Relaxed structures: Pm-3m Pd3Sn(100) on P4/nmm ZrS(001)

4 cells of Pd3Sn(100) on 5 of ZrS(001), with [001] along [120]; the film is strained by +0.6% and +0.6% in the plane and −0.6% along its normal. The learned potential PET-MAD placed the film on the substrate, for up to three pairs of terminations. DFT then relaxed up to 6 Å on each side of the interface, with the rest of the substrate held and the rest of the film rigid, and the same atoms of each slab alone.

The interface (36 Pd, 30 S, 12 Sn and 30 Zr atoms), relaxed in r2SCAN+rVV10:
108
Lattice="3.592 7.1841 0 -7.1841 3.592 0 0 0 40.32" pbc="T T F"
S -5.395 3.582 6.933
S -1.803 3.582 6.933
S 1.79 3.582 6.933
S -1.803 7.174 6.933
S 1.79 7.174 6.933
Zr -0.006 1.785 7.656
Zr -3.598 5.377 7.656
Zr -0.006 5.377 7.656
Zr -3.598 8.969 7.656
Zr -0.006 8.969 7.656
Zr -5.389 3.581 9.6
Zr -1.797 3.581 9.6
Zr -5.389 7.173 9.6
Zr -1.797 7.173 9.6
Zr 1.796 7.173 9.6
S 0.001 1.786 10.31
S -3.592 5.378 10.31
S 0 5.378 10.31
S -3.591 8.97 10.31
S 0 8.97 10.31
S -5.388 3.592 12.629
S -1.796 3.592 12.629
S 1.796 3.592 12.629
S -1.796 7.184 12.629
S 1.796 7.184 12.629
Zr -3.592 1.796 13.251
Zr 0 1.796 13.251
Zr -3.592 5.388 13.251
Zr 0 5.388 13.251
Zr -3.592 8.98 13.251
Zr -5.388 3.592 15.318
Zr -1.796 3.592 15.318
Zr 1.796 3.592 15.318
Zr -1.796 7.184 15.318
Zr 1.796 7.184 15.318
S -3.592 1.796 15.94
S 0 1.796 15.94
S -3.592 5.388 15.94
S 0 5.388 15.94
S -3.592 8.98 15.94
S -1.788 3.579 18.148
S -5.388 3.593 18.204
S -1.787 7.196 18.207
S 1.785 7.164 18.234
S -5.37 7.18 18.279
Zr -3.585 1.811 18.744
Zr -0.011 1.797 18.687
Zr -3.559 5.355 18.698
Zr -0.02 5.37 18.749
Zr -3.575 8.986 18.764
Zr -1.763 3.608 20.788
Zr -5.389 3.619 20.86
Zr 1.851 7.085 20.946
Zr -1.79 7.233 20.884
Zr 1.767 3.588 21.012
S -0.035 1.782 21.316
S -3.523 1.788 21.449
S -3.551 5.381 21.351
S -0.065 5.416 21.462
S -3.55 8.97 21.49
Pd -3.191 3.197 23.391
Pd -0.425 4.032 23.456
Pd 2.195 5.025 23.519
Pd -2.243 9.399 23.49
Pd 0.432 1.324 23.558
Pd -4.118 5.933 23.553
Pd -1.41 6.718 23.72
Pd 1.252 7.689 23.658
Sn -1.373 2.309 25.459
Pd 1.315 3.195 25.512
Sn -4.979 4.06 25.455
Pd -2.314 4.846 25.495
Sn 0.443 5.833 25.519
Pd 3.121 6.766 25.517
Sn -3.208 7.667 25.5
Pd -0.512 8.642 25.543
Pd -1.389 6.753 27.435
Pd 0.411 1.384 27.469
Pd -3.184 3.165 27.516
Pd -0.488 4.071 27.489
Pd 2.212 4.969 27.499
Pd -4.075 5.859 27.465
Pd 1.305 7.667 27.46
Pd -2.297 9.46 27.498
Sn -1.385 2.273 29.423
Sn -4.978 4.069 29.423
Sn 0.411 5.865 29.423
Sn -3.182 7.661 29.423
Pd 1.306 3.172 29.46
Pd -2.286 4.968 29.46
Pd 3.102 6.764 29.46
Pd -0.49 8.56 29.46
Pd 0.412 1.379 31.434
Pd -3.18 3.175 31.434
Pd -0.487 4.074 31.435
Pd 2.208 4.971 31.434
Pd -4.079 5.87 31.435
Pd -1.384 6.767 31.434
Pd 1.309 7.666 31.435
Pd -2.283 9.462 31.435
Sn -1.385 2.278 33.348
Sn -4.977 4.074 33.348
Sn 0.411 5.87 33.348
Sn -3.181 7.666 33.348
Pd 1.311 3.176 33.38
Pd -2.282 4.972 33.38
Pd 3.107 6.768 33.38
Pd -0.485 8.564 33.38

The strained slab of Pm-3m Pd3Sn(100) alone (36 Pd and 12 Sn atoms), relaxed in r2SCAN+rVV10:
48
Lattice="3.592 7.1841 0 -7.1841 3.592 0 0 0 23.04" pbc="T T F"
Pd 0.423 1.39 6.655
Pd -3.169 3.186 6.655
Pd -0.475 4.084 6.655
Pd 2.219 4.982 6.655
Pd -4.067 5.88 6.655
Pd -1.373 6.778 6.655
Pd 1.321 7.676 6.655
Pd -2.271 9.473 6.655
Sn -1.373 2.288 8.468
Sn -4.965 4.084 8.468
Sn 0.423 5.88 8.468
Sn -3.169 7.676 8.468
Pd 1.321 3.186 8.561
Pd -2.271 4.982 8.561
Pd 3.117 6.778 8.561
Pd -0.475 8.574 8.561
Pd 0.423 1.39 10.509
Pd -3.169 3.186 10.509
Pd -0.475 4.084 10.509
Pd 2.22 4.982 10.509
Pd -4.067 5.88 10.509
Pd -1.373 6.778 10.509
Pd 1.321 7.676 10.509
Pd -2.271 9.472 10.509
Sn -1.372 2.287 12.435
Sn -4.964 4.083 12.435
Sn 0.424 5.879 12.435
Sn -3.168 7.675 12.435
Pd 1.32 3.186 12.473
Pd -2.272 4.982 12.473
Pd 3.116 6.778 12.473
Pd -0.476 8.574 12.473
Pd 0.426 1.393 14.447
Pd -3.166 3.189 14.447
Pd -0.473 4.088 14.448
Pd 2.222 4.985 14.447
Pd -4.065 5.884 14.448
Pd -1.37 6.781 14.447
Pd 1.323 7.68 14.448
Pd -2.269 9.476 14.448
Sn -1.371 2.292 16.361
Pd 1.325 3.19 16.393
Sn -4.963 4.088 16.361
Pd -2.268 4.986 16.393
Sn 0.425 5.884 16.361
Pd 3.121 6.782 16.393
Sn -3.167 7.68 16.361
Pd -0.471 8.578 16.393

The interface (36 Pd, 30 S, 12 Sn and 30 Zr atoms), relaxed in r2SCAN+rVV10:
108
Lattice="3.592 7.1841 0 -7.1841 3.592 0 0 0 40.32" pbc="T T F"
S -5.395 3.582 6.765
S -1.803 3.582 6.765
S 1.79 3.582 6.765
S -1.803 7.174 6.765
S 1.79 7.174 6.765
Zr -0.006 1.785 7.489
Zr -3.598 5.377 7.489
Zr -0.006 5.377 7.489
Zr -3.598 8.969 7.489
Zr -0.006 8.969 7.489
Zr -5.389 3.581 9.432
Zr -1.797 3.581 9.432
Zr -5.389 7.173 9.432
Zr -1.797 7.173 9.432
Zr 1.796 7.173 9.432
S 0.001 1.786 10.143
S -3.592 5.378 10.143
S 0 5.378 10.143
S -3.591 8.97 10.143
S 0 8.97 10.143
S -5.388 3.592 12.461
S -1.796 3.592 12.461
S 1.796 3.592 12.461
S -1.796 7.184 12.461
S 1.796 7.184 12.461
Zr -3.592 1.796 13.084
Zr 0 1.796 13.084
Zr -3.592 5.388 13.084
Zr 0 5.388 13.084
Zr -3.592 8.98 13.084
Zr -5.388 3.592 15.151
Zr -1.796 3.592 15.151
Zr 1.796 3.592 15.151
Zr -1.796 7.184 15.151
Zr 1.796 7.184 15.151
S -3.592 1.796 15.773
S 0 1.796 15.773
S -3.592 5.388 15.773
S 0 5.388 15.773
S -3.592 8.98 15.773
S 1.796 3.592 17.998
S -5.407 3.597 18.063
S -1.789 3.612 18.068
S -1.803 7.16 18.062
S 1.82 7.176 18.062
Zr -0.001 8.974 18.452
Zr -0.009 1.806 18.612
Zr -3.605 5.377 18.613
Zr 0.014 5.401 18.611
Zr -3.578 8.967 18.609
Zr -5.478 3.615 20.726
Zr 1.795 3.594 20.737
Zr -1.779 3.69 20.732
Zr -1.812 7.092 20.726
Zr 1.89 7.174 20.724
S -3.593 1.799 20.98
S -0.038 1.872 21.307
S -3.665 5.354 21.308
S 0.077 5.432 21.303
S -3.552 8.911 21.3
Pd -1.036 2.752 23.572
Pd -4.511 4.341 23.57
Pd 0.968 6.449 23.576
Pd -2.52 8.047 23.574
Sn -3.57 1.802 23.905
Sn -7.161 3.6 23.889
Sn -1.778 5.4 23.889
Sn -5.369 7.196 23.86
Pd -1.77 0.905 25.727
Pd -5.37 2.706 25.728
Pd -2.671 3.606 25.729
Pd 0.032 4.501 25.655
Pd -6.266 5.41 25.653
Pd -3.586 6.295 25.655
Pd -0.879 7.189 25.728
Pd -4.468 8.977 25.657
Pd -0.853 2.712 27.631
Pd -4.479 4.523 27.631
Pd 0.928 6.273 27.631
Pd -2.695 8.083 27.631
Sn -5.368 7.194 27.742
Sn -3.57 1.806 27.751
Sn -7.163 3.601 27.753
Sn -1.776 5.398 27.753
Pd -1.775 0.909 29.644
Pd -5.367 2.705 29.644
Pd -2.672 3.601 29.645
Pd 0.021 4.501 29.644
Pd -6.264 5.397 29.645
Pd -3.571 6.297 29.644
Pd -0.876 7.193 29.645
Pd -4.468 8.989 29.645
Pd -0.876 2.706 31.588
Pd -4.468 4.502 31.588
Pd 0.92 6.298 31.588
Pd -2.672 8.094 31.588
Sn -3.571 1.807 31.666
Sn -7.163 3.603 31.666
Sn -1.775 5.399 31.666
Sn -5.367 7.195 31.666
Pd -1.773 0.912 33.494
Pd -5.365 2.708 33.494
Pd -2.673 3.603 33.495
Pd 0.023 4.504 33.494
Pd -6.265 5.4 33.495
Pd -3.569 6.3 33.494
Pd -0.877 7.196 33.495
Pd -4.469 8.992 33.495

The strained slab of Pm-3m Pd3Sn(100) alone (36 Pd and 12 Sn atoms), relaxed in r2SCAN+rVV10:
48
Lattice="3.592 7.1841 0 -7.1841 3.592 0 0 0 23.04" pbc="T T F"
Pd -0.867 2.715 6.626
Pd -4.462 4.509 6.626
Pd 0.926 6.307 6.626
Pd -2.661 8.104 6.626
Sn -3.562 1.817 6.725
Sn -7.154 3.613 6.725
Sn -1.766 5.409 6.725
Sn -5.358 7.205 6.725
Pd -1.765 0.918 8.604
Pd -5.359 2.715 8.606
Pd -2.665 3.612 8.604
Pd 0.029 4.511 8.605
Pd -6.256 5.41 8.605
Pd -3.561 6.306 8.603
Pd -0.868 7.206 8.606
Pd -4.46 9 8.603
Pd -0.869 2.714 10.531
Pd -4.459 4.511 10.531
Pd 0.929 6.306 10.531
Pd -2.666 8.102 10.531
Sn -3.563 1.816 10.658
Sn -7.155 3.612 10.658
Sn -1.767 5.408 10.658
Sn -5.359 7.204 10.657
Pd -1.767 0.919 12.545
Pd -5.359 2.715 12.545
Pd -2.664 3.611 12.546
Pd 0.029 4.511 12.545
Pd -6.256 5.407 12.546
Pd -3.563 6.307 12.545
Pd -0.868 7.203 12.546
Pd -4.46 8.999 12.546
Pd -0.868 2.716 14.489
Pd -4.46 4.512 14.489
Pd 0.928 6.308 14.489
Pd -2.664 8.104 14.489
Sn -3.563 1.817 14.568
Sn -7.155 3.613 14.568
Sn -1.767 5.409 14.568
Sn -5.359 7.205 14.568
Pd -1.765 0.922 16.395
Pd -5.357 2.718 16.395
Pd -2.665 3.614 16.396
Pd 0.031 4.514 16.395
Pd -6.257 5.41 16.396
Pd -3.561 6.31 16.395
Pd -0.869 7.206 16.396
Pd -4.461 9.002 16.396
